Relaxed surfaces of BaZrS3 (P63/mmc)

Miller indices refer to the conventional cell with roughly a = 7.1 Å, c = 17.8 Å. A slab's termination, or an adsorbate's site, needn't be the most stable one. Unless it was free, the lattice is the bulk crystal's, which may come from another functional.

A (10-10) slab (12 Ba, 36 S and 12 Zr atoms), relaxed in r2SCAN with the first 30 atoms held:
60
Lattice="7.0904 0 0 0 17.8009 0 0 0 29.1118" pbc="T T F"
S 1.786 10.367 11.978
S 5.305 10.367 11.978
S 1.786 16.334 11.978
S 5.305 16.334 11.978
S 3.545 1.467 12.994
Ba 0 1.611 13.009
Ba 0 7.289 13.009
S 3.545 7.433 12.994
Zr 0 11.754 13.009
Zr 0 14.947 13.009
S 1.786 4.45 14.04
S 5.304 4.45 14.04
S 1.759 13.351 14.025
S 5.332 13.351 14.025
Zr 3.545 2.853 15.056
Zr 3.545 6.047 15.056
S 0 10.367 15.071
Ba 3.545 10.512 15.056
Ba 3.545 16.19 15.056
S 0 16.334 15.071
S 1.759 1.467 16.087
S 5.331 1.467 16.087
S 1.759 7.433 16.087
S 5.331 7.433 16.087
Zr 0 0 17.103
Ba 0 4.45 17.103
S 3.545 4.45 17.087
Zr 0 8.9 17.103
Ba 0 13.351 17.103
S 3.545 13.351 17.119
S 1.642 4.45 7.975
S 5.448 4.45 7.975
Zr 0 2.894 9.063
Zr 0 6.007 9.063
S 1.792 1.402 9.905
S 5.299 1.402 9.905
S 1.792 7.498 9.905
S 5.299 7.498 9.905
Ba 3.545 4.45 10.479
S 0 4.45 11.023
S 0 13.351 11.041
Zr 3.545 0.093 11.085
Zr 3.545 8.808 11.085
Ba 3.545 13.351 11.498
S 1.773 10.462 17.985
S 5.318 10.462 17.985
S 1.773 16.24 17.985
S 5.318 16.24 17.985
Ba 3.545 1.051 18.787
Ba 3.545 7.849 18.787
S 0 1.378 19.225
S 0 7.522 19.225
Zr 3.545 11.75 19.292
Zr 3.545 14.952 19.292
S 1.743 13.351 20.195
S 5.347 13.351 20.195
Ba 0 10.498 20.604
Ba 0 16.203 20.604
S 3.545 10.037 21.037
S 3.545 16.664 21.037

A (10-10) slab (12 Ba, 36 S and 12 Zr atoms), relaxed in r2SCAN with the first 24 atoms held:
60
Lattice="7.0904 0 0 0 17.8009 0 0 0 28.0651" pbc="T T F"
S 1.786 10.367 11.978
S 5.305 10.367 11.978
S 1.786 16.334 11.978
S 5.305 16.334 11.978
S 3.545 1.467 12.994
Ba 0 1.611 13.009
Ba 0 7.289 13.009
S 3.545 7.433 12.994
Zr 0 11.754 13.009
Zr 0 14.947 13.009
S 1.786 4.45 14.04
S 5.304 4.45 14.04
S 1.759 13.351 14.025
S 5.332 13.351 14.025
Zr 3.545 2.853 15.056
Zr 3.545 6.047 15.056
S 0 10.367 15.071
Ba 3.545 10.512 15.056
Ba 3.545 16.19 15.056
S 0 16.334 15.071
S 1.759 1.467 16.087
S 5.331 1.467 16.087
S 1.759 7.433 16.087
S 5.331 7.433 16.087
S 1.69 4.45 8.068
S 5.4 4.45 8.068
S 3.545 10.818 8.968
S 3.545 15.883 8.968
Zr 0 2.917 9.073
Zr 0 5.983 9.073
Ba 0 10.334 9.404
Ba 0 16.368 9.404
S 1.729 1.292 9.771
S 5.361 1.292 9.771
S 1.729 7.608 9.771
S 5.361 7.608 9.771
Zr 3.545 9.125 10.654
Zr 3.545 17.576 10.654
S 0 13.351 10.848
Ba 3.545 4.45 10.908
S 0 4.45 11.066
Ba 3.545 13.351 11.202
Ba 0 4.45 16.863
S 3.545 13.351 16.999
S 3.545 4.45 17.217
Ba 0 13.351 17.157
Zr 0 0.224 17.411
Zr 0 8.676 17.411
S 1.816 10.193 18.295
S 5.275 10.193 18.295
S 1.816 16.509 18.295
S 5.275 16.509 18.295
Ba 3.545 1.433 18.661
Ba 3.545 7.467 18.661
Zr 3.545 11.818 18.992
Zr 3.545 14.884 18.992
S 0 1.918 19.097
S 0 6.983 19.097
S 1.855 13.351 19.997
S 5.235 13.351 19.997

A (10-11) slab (24 Ba, 72 S and 24 Zr atoms), relaxed in r2SCAN with the first 46 atoms held:
120
Lattice="14.1808 0 0 3.5452 18.8302 0 0 0 27.4096" pbc="T T F"
Zr 3.545 13.463 11.807
Zr 10.636 13.463 11.807
S 7.09 2.21 12.239
S 14.181 2.21 12.239
S 5.304 11.622 12.246
S 8.877 11.622 12.246
S 12.394 11.622 12.246
S 15.967 11.622 12.246
Ba 3.545 2.205 12.254
Ba 10.636 2.205 12.254
S 1.786 5.356 12.266
S 5.305 5.356 12.266
S 8.876 5.356 12.266
S 12.395 5.356 12.266
S 3.545 8.461 12.263
S 10.636 8.461 12.263
Ba 7.09 8.602 12.295
Ba 14.181 8.602 12.295
S 7.09 17.552 13.201
S 14.181 17.552 13.201
Ba 3.545 17.684 13.263
Ba 10.636 17.684 13.263
Zr 3.545 6.412 13.705
Zr 10.636 6.412 13.705
Ba 7.09 13.97 14.147
Ba 14.181 13.97 14.147
S 3.545 14.101 14.208
S 10.636 14.101 14.208
Ba 7.09 4.221 15.114
Ba 14.181 4.221 15.114
S 3.545 4.362 15.147
S 10.636 4.362 15.147
S 1.786 7.467 15.143
S 5.305 7.467 15.143
S 8.876 7.467 15.143
S 12.395 7.467 15.143
S 1.786 1.201 15.164
S 5.304 1.201 15.164
S 8.877 1.201 15.164
S 12.394 1.201 15.164
Ba 3.545 10.618 15.156
S 7.09 10.613 15.171
Ba 10.636 10.618 15.156
S 14.181 10.613 15.171
Zr 7.09 18.19 15.603
Zr 14.181 18.19 15.603
Zr 14.142 8.493 8.191
S 6.908 15.639 8.383
S 14.049 15.683 8.409
Ba 3.618 15.989 8.936
Ba 10.73 16 8.918
S 12.041 9.026 8.978
S 14.667 6.404 9.054
S 4.968 9.253 9.116
S 15.577 9.963 9.212
S 7.107 6.499 9.294
S 3.609 12.719 9.343
S 10.712 12.652 9.327
S 1.733 3.141 9.428
S 5.305 3.178 9.442
S 8.835 3.165 9.415
S 12.464 3.241 9.416
S 8.56 9.579 9.431
Ba 3.87 6.344 9.702
Ba 10.24 6.36 9.697
Ba 7.085 12.681 9.744
Ba 14.156 12.895 9.916
S 15.966 18.495 9.946
Zr 14.18 1.421 9.962
Zr 7.07 1.477 9.99
S 8.916 18.421 9.975
S 5.228 18.447 10.187
S 12.321 18.467 10.153
Zr 7.106 16.781 10.505
Zr 14.171 16.844 10.539
Zr 7.082 4.566 10.623
Zr 10.379 10.442 10.613
Zr 3.685 10.461 10.632
Zr 14.192 4.431 10.751
S 8.825 15.088 11.316
S 15.953 15.187 11.384
S 5.362 15.132 11.463
S 12.418 15.178 11.459
S 12.364 16.521 15.946
S 5.308 16.475 15.951
S 15.954 16.466 16.026
S 8.901 16.565 16.094
Zr 14.17 8.392 16.659
Zr 3.801 2.381 16.797
Zr 10.496 2.362 16.777
Zr 7.099 8.257 16.787
Zr 3.555 14.81 16.87
Zr 10.62 14.872 16.905
S 12.498 13.207 17.223
S 5.405 13.186 17.256
Zr 7.111 11.346 17.42
Zr 14.181 11.402 17.448
S 8.81 13.233 17.435
S 15.941 13.159 17.463
Ba 3.57 18.759 17.494
Ba 7.096 0.142 17.665
Ba 3.941 6.463 17.713
Ba 10.311 6.479 17.707
S 5.621 3.244 17.979
S 8.876 9.645 17.968
S 15.897 9.582 17.993
S 5.346 9.658 17.994
S 12.448 9.682 17.982
S 10.572 0.104 18.067
S 3.468 0.171 18.083
S 7.074 6.324 18.116
S 12.785 2.86 18.198
S 9.213 3.57 18.294
S 2.14 3.797 18.432
S 13.695 6.419 18.356
Ba 6.996 15.653 18.491
Ba 14.108 15.664 18.474
S 3.677 15.971 19.001
S 10.818 16.014 19.026
Zr 14.219 4.33 19.219

A (10-12) slab (18 Ba, 54 S and 18 Zr atoms), relaxed in r2SCAN with the first 44 atoms held:
90
Lattice="7.0904 0 0 0 21.6262 0 0 0 31.0068" pbc="T T F"
S 1.759 7.957 12.118
S 5.331 7.957 12.118
Zr 0 2.653 12.198
Ba 3.545 14.488 12.904
S 0 0.185 12.963
Ba 3.545 0.176 12.976
Ba 0 10.989 12.976
S 3.545 10.98 12.989
S 0 14.598 12.998
S 3.545 18.193 12.954
Ba 0 18.303 13.049
S 1.786 3.208 13.834
S 5.305 3.208 13.834
Zr 3.545 8.513 13.754
S 3.545 6.2 14.664
Ba 0 6.328 14.734
Zr 3.545 18.163 15.439
Zr 3.545 3.839 15.503
S 1.786 9.25 15.497
S 5.304 9.25 15.497
S 1.759 12.868 15.506
S 5.331 12.868 15.506
Zr 0 14.652 15.503
S 1.759 16.437 15.5
S 5.331 16.437 15.5
S 1.786 20.054 15.51
S 5.304 20.054 15.51
Zr 3.545 11.141 15.568
Ba 0 1.35 16.273
S 3.545 1.478 16.342
S 1.786 4.47 17.173
S 5.305 4.47 17.173
Zr 3.545 20.792 17.253
S 0 7.493 18.044
Ba 3.545 7.502 18.031
Ba 0 11.001 17.958
S 0 14.706 18.009
Ba 0 18.315 18.031
S 3.545 18.324 18.017
S 3.545 11.111 18.053
Ba 3.545 14.816 18.103
Zr 0 5.026 18.809
S 1.759 21.348 18.889
S 5.331 21.348 18.889
S 0 0.602 7.766
S 0 14.04 8.012
Ba 3.545 0.271 8.526
Ba 0 3.826 8.535
S 1.856 6.301 8.906
S 5.234 6.301 8.906
S 0 9.485 8.964
Zr 0 11.935 9.183
Ba 3.545 8.985 9.756
Zr 0 0.064 10.116
Zr 0 7.207 10.173
S 1.835 19.965 10.227
S 5.255 19.965 10.227
S 1.798 1.994 10.443
S 5.293 1.994 10.443
Zr 0 14.762 10.426
S 1.816 16.397 10.436
S 5.274 16.397 10.436
Zr 3.545 18.122 10.604
S 1.721 12.583 10.671
S 5.369 12.583 10.671
S 0 5.004 11.51
Ba 3.545 5.062 11.504
Ba 3.545 2.617 19.503
S 0 2.674 19.497
S 1.721 16.721 20.336
S 5.369 16.721 20.336
Zr 3.545 11.182 20.403
S 1.798 5.684 20.564
S 5.293 5.684 20.564
S 1.816 12.907 20.571
S 5.274 12.907 20.571
Zr 0 14.542 20.58
Zr 0 0.471 20.834
S 1.835 9.34 20.78
S 5.255 9.34 20.78
Zr 0 7.614 20.891
Ba 3.545 20.319 21.251
Zr 0 17.37 21.824
S 0 19.819 22.043
S 1.856 1.377 22.1
S 5.234 1.377 22.1
Ba 0 3.852 22.472
Ba 3.545 7.407 22.481
S 0 15.264 22.995
S 0 7.077 23.241

A (10-13) slab (18 Ba, 54 S and 18 Zr atoms), relaxed in r2SCAN with the first 34 atoms held:
90
Lattice="7.0904 0 0 3.5452 25.6168 0 0 0 28.6245" pbc="T T F"
S 1.786 2.058 12.167
S 5.305 2.058 12.167
S 1.759 10.62 12.191
S 5.331 10.62 12.191
Zr 7.09 12.37 12.54
S 5.331 14.12 12.889
S 8.85 14.12 12.889
S 5.305 22.681 12.912
S 8.876 22.681 12.912
Zr 3.545 15.824 13.169
Ba 3.545 4.862 13.606
S 7.09 4.85 13.617
S 5.304 17.664 13.612
S 8.877 17.664 13.612
Zr 7.09 2.28 13.88
Ba 7.09 8.306 14.226
S 3.545 8.395 14.34
S 3.545 25.451 14.316
Ba 7.09 25.562 14.41
Zr 3.545 22.97 14.673
Ba 7.09 20.379 14.937
S 7.09 11.928 15.006
S 3.545 20.49 15.03
Ba 3.545 12.018 15.121
Zr 3.545 18.044 15.466
S 1.759 2.659 15.734
S 5.332 2.659 15.734
S 3.545 15.474 15.729
Ba 7.09 15.462 15.74
Zr 7.09 4.499 16.177
S 5.305 23.259 16.434
S 8.876 23.259 16.434
S 1.786 6.204 16.457
S 5.305 6.204 16.457
S 3.261 14.74 7.65
S 5.878 17.971 8.233
S 6.217 6.558 8.332
Zr 3.707 16.883 8.437
S 1.699 1.549 8.661
S 5.466 1.529 8.675
S 9.082 18.485 8.89
Zr 7.034 20.03 9.231
S 3.689 9.178 9.304
S 5.32 21.801 9.39
S 8.745 21.861 9.393
Zr 4.26 6.685 9.604
Ba 7.115 9.253 9.788
Ba 7.17 3.935 10.035
Zr 3.583 1.849 10.074
S 3.524 4.423 10.086
S 7.115 12.941 10.128
Ba 3.607 12.963 10.194
Ba 3.575 25.238 10.556
S 3.861 16.211 10.758
Ba 7.2 16.307 10.803
S 7.067 24.989 10.891
Zr 7.071 22.644 11.086
S 1.864 7.086 11.398
Ba 3.452 20.168 11.447
S 6.976 19.75 11.604
S 5.414 7.162 11.712
Zr 3.453 8.862 11.842
Zr 3.559 7.868 16.828
S 8.491 17.961 16.978
S 1.964 9.937 17.195
S 5.498 9.612 17.258
Zr 7.131 11.394 17.374
S 5.048 18.372 17.514
Ba 7.097 0.424 17.571
S 3.542 0.474 17.758
S 5.154 13.272 17.89
S 8.733 13.516 18.018
Ba 3.562 3.76 18.24
Zr 7.082 23.376 18.178
Ba 3.53 21.304 18.482
S 7.089 4.087 18.656
Ba 3.471 16.185 18.85
S 6.99 20.952 18.774
Ba 7.166 7.13 18.912
Zr 7.348 18.507 19.016
S 3.452 7.639 19.357
Zr 6.868 13.748 19.489
Ba 3.732 10.678 19.589
S 5.298 24.106 19.915
S 8.896 24.103 19.898
S 6.594 16.137 20.02
Zr 3.556 0.149 20.155
S 6.941 11.439 20.271
S 9.313 18.676 20.298
S 3.571 2.324 20.982
